Relaxed structures from a DFT study of AlHI2 adsorbed on Mo(110)

They can include metastable forms and reference structures, such as a clean host or a free molecule. Learned potentials proposed many of the starting structures, and made any amorphous part.

A slab (AlHI2Mo64), relaxed in rev-vdW-DF2 with the first 32 atoms held:
68
Lattice="10.9074 0 0 -3.6358 10.2836 0 0 0 22.5" pbc="T T F"
Mo 0 0 6
Mo 2.727 0 6
Mo 5.454 0 6
Mo 8.181 0 6
Mo -0.909 2.571 6
Mo 1.818 2.571 6
Mo 4.545 2.571 6
Mo 7.272 2.571 6
Mo -1.818 5.142 6
Mo 0.909 5.142 6
Mo 3.636 5.142 6
Mo 6.363 5.142 6
Mo -2.727 7.713 6
Mo 0 7.713 6
Mo 2.727 7.713 6
Mo 5.454 7.713 6
Mo 0.909 1.285 8.226
Mo 3.636 1.285 8.226
Mo 6.363 1.285 8.226
Mo 9.089 1.285 8.226
Mo 0 3.856 8.226
Mo 2.727 3.856 8.226
Mo 5.454 3.856 8.226
Mo 8.181 3.856 8.226
Mo -0.909 6.427 8.226
Mo 1.818 6.427 8.226
Mo 4.545 6.427 8.226
Mo 7.272 6.427 8.226
Mo -1.818 8.998 8.226
Mo 0.909 8.998 8.226
Mo 3.636 8.998 8.226
Mo 6.363 8.998 8.226
Mo 10.896 0.002 10.409
Mo 7.278 2.579 10.441
Mo 3.632 5.15 10.41
Mo -0.004 7.707 10.448
Mo 2.714 0.005 10.48
Mo 8.198 0.001 10.459
Mo -0.901 2.57 10.471
Mo 1.826 2.564 10.469
Mo 4.533 2.58 10.477
Mo -1.809 5.138 10.473
Mo 0.917 5.134 10.471
Mo 6.355 5.147 10.481
Mo 2.73 7.699 10.465
Mo 5.447 7.717 10.472
Mo 8.163 7.716 10.473
Mo 1.816 10.279 10.476
Mo 0.869 1.298 12.591
Mo 6.393 1.342 12.591
Mo 9.106 1.272 12.611
Mo 8.181 3.846 12.609
Mo 2.734 3.86 12.597
Mo 5.45 3.866 12.593
Mo -0.887 6.418 12.606
Mo 1.837 6.412 12.607
Mo 4.511 6.438 12.608
Mo 7.349 6.38 12.65
Mo 0.889 8.94 12.631
Mo -1.857 8.998 12.59
Mo 6.334 9.025 12.612
Mo -0.047 3.897 12.652
Mo 3.597 9.022 12.684
Mo 3.694 1.269 12.766
H -0.408 9.798 13.728
Al 2.003 10.255 14.613
I 2.063 2.397 14.921
I 5.934 7.378 14.902

A slab (AlHI2Mo64), relaxed in rev-vdW-DF2 with the first 32 atoms held:
68
Lattice="10.9074 0 0 -3.6358 10.2836 0 0 0 22.5" pbc="T T F"
Mo 0 0 6
Mo 2.727 0 6
Mo 5.454 0 6
Mo 8.181 0 6
Mo -0.909 2.571 6
Mo 1.818 2.571 6
Mo 4.545 2.571 6
Mo 7.272 2.571 6
Mo -1.818 5.142 6
Mo 0.909 5.142 6
Mo 3.636 5.142 6
Mo 6.363 5.142 6
Mo -2.727 7.713 6
Mo 0 7.713 6
Mo 2.727 7.713 6
Mo 5.454 7.713 6
Mo 0.909 1.285 8.226
Mo 3.636 1.285 8.226
Mo 6.363 1.285 8.226
Mo 9.089 1.285 8.226
Mo 0 3.856 8.226
Mo 2.727 3.856 8.226
Mo 5.454 3.856 8.226
Mo 8.181 3.856 8.226
Mo -0.909 6.427 8.226
Mo 1.818 6.427 8.226
Mo 4.545 6.427 8.226
Mo 7.272 6.427 8.226
Mo -1.818 8.998 8.226
Mo 0.909 8.998 8.226
Mo 3.636 8.998 8.226
Mo 6.363 8.998 8.226
Mo 4.556 2.583 10.444
Mo 9.99 2.552 10.434
Mo 8.183 7.697 10.445
Mo 2.73 0 10.478
Mo 5.451 0.018 10.451
Mo 1.816 2.565 10.47
Mo 7.265 2.573 10.469
Mo 0.913 5.15 10.467
Mo 6.371 5.144 10.461
Mo 9.088 5.129 10.453
Mo 3.644 5.152 10.46
Mo -0.006 7.711 10.48
Mo 2.727 7.722 10.46
Mo 5.458 7.713 10.465
Mo -3.629 10.276 10.47
Mo 4.544 10.282 10.464
Mo 0.818 1.337 12.632
Mo 3.674 1.262 12.643
Mo 6.347 1.291 12.606
Mo 9.082 1.267 12.595
Mo -0.054 3.833 12.628
Mo 2.805 3.857 12.622
Mo 5.483 3.865 12.618
Mo 8.15 3.854 12.608
Mo 1.889 6.417 12.641
Mo 4.57 6.434 12.603
Mo 7.287 6.429 12.608
Mo -0.952 6.493 12.636
Mo -1.839 9.028 12.637
Mo 0.956 8.99 12.614
Mo 3.65 9.007 12.597
Mo 6.354 8.992 12.605
H -0.411 4.274 14.399
Al 1.368 4.508 14.732
I 2.155 0.506 14.939
I 0.49 7.296 15.015

A slab (AlHI2Mo64), relaxed in rev-vdW-DF2 with the first 32 atoms held:
68
Lattice="10.9074 0 0 -3.6358 10.2836 0 0 0 22.5" pbc="T T F"
Mo 0 0 6
Mo 2.727 0 6
Mo 5.454 0 6
Mo 8.181 0 6
Mo -0.909 2.571 6
Mo 1.818 2.571 6
Mo 4.545 2.571 6
Mo 7.272 2.571 6
Mo -1.818 5.142 6
Mo 0.909 5.142 6
Mo 3.636 5.142 6
Mo 6.363 5.142 6
Mo -2.727 7.713 6
Mo 0 7.713 6
Mo 2.727 7.713 6
Mo 5.454 7.713 6
Mo 0.909 1.285 8.226
Mo 3.636 1.285 8.226
Mo 6.363 1.285 8.226
Mo 9.089 1.285 8.226
Mo 0 3.856 8.226
Mo 2.727 3.856 8.226
Mo 5.454 3.856 8.226
Mo 8.181 3.856 8.226
Mo -0.909 6.427 8.226
Mo 1.818 6.427 8.226
Mo 4.545 6.427 8.226
Mo 7.272 6.427 8.226
Mo -1.818 8.998 8.226
Mo 0.909 8.998 8.226
Mo 3.636 8.998 8.226
Mo 6.363 8.998 8.226
Mo -2.717 7.734 10.442
Mo 7.249 10.273 10.434
Mo 2.713 0.001 10.469
Mo 8.178 0.005 10.452
Mo 1.821 2.571 10.463
Mo 4.524 2.563 10.467
Mo 7.272 2.587 10.463
Mo 9.996 2.57 10.461
Mo -1.812 5.143 10.479
Mo 0.914 5.133 10.467
Mo 3.653 5.15 10.453
Mo 6.373 5.146 10.459
Mo 0.001 7.709 10.459
Mo 2.732 7.706 10.457
Mo 5.454 7.713 10.462
Mo 1.81 10.278 10.46
Mo 6.388 1.217 12.597
Mo 0.868 1.279 12.585
Mo 9.064 1.281 12.619
Mo -0.039 3.898 12.634
Mo 2.735 3.883 12.646
Mo 5.455 3.915 12.646
Mo -0.884 6.427 12.604
Mo 1.816 6.422 12.611
Mo 4.481 6.476 12.623
Mo 7.247 6.479 12.59
Mo -1.81 8.993 12.584
Mo 0.918 8.986 12.606
Mo 3.646 8.978 12.621
Mo 6.361 8.99 12.594
Mo 3.652 1.239 12.673
Mo 8.263 3.8 12.666
Al 5.148 2.193 14.745
I 2.051 2.245 14.932
I 6.919 4.963 14.91
H 5.188 2.353 16.332
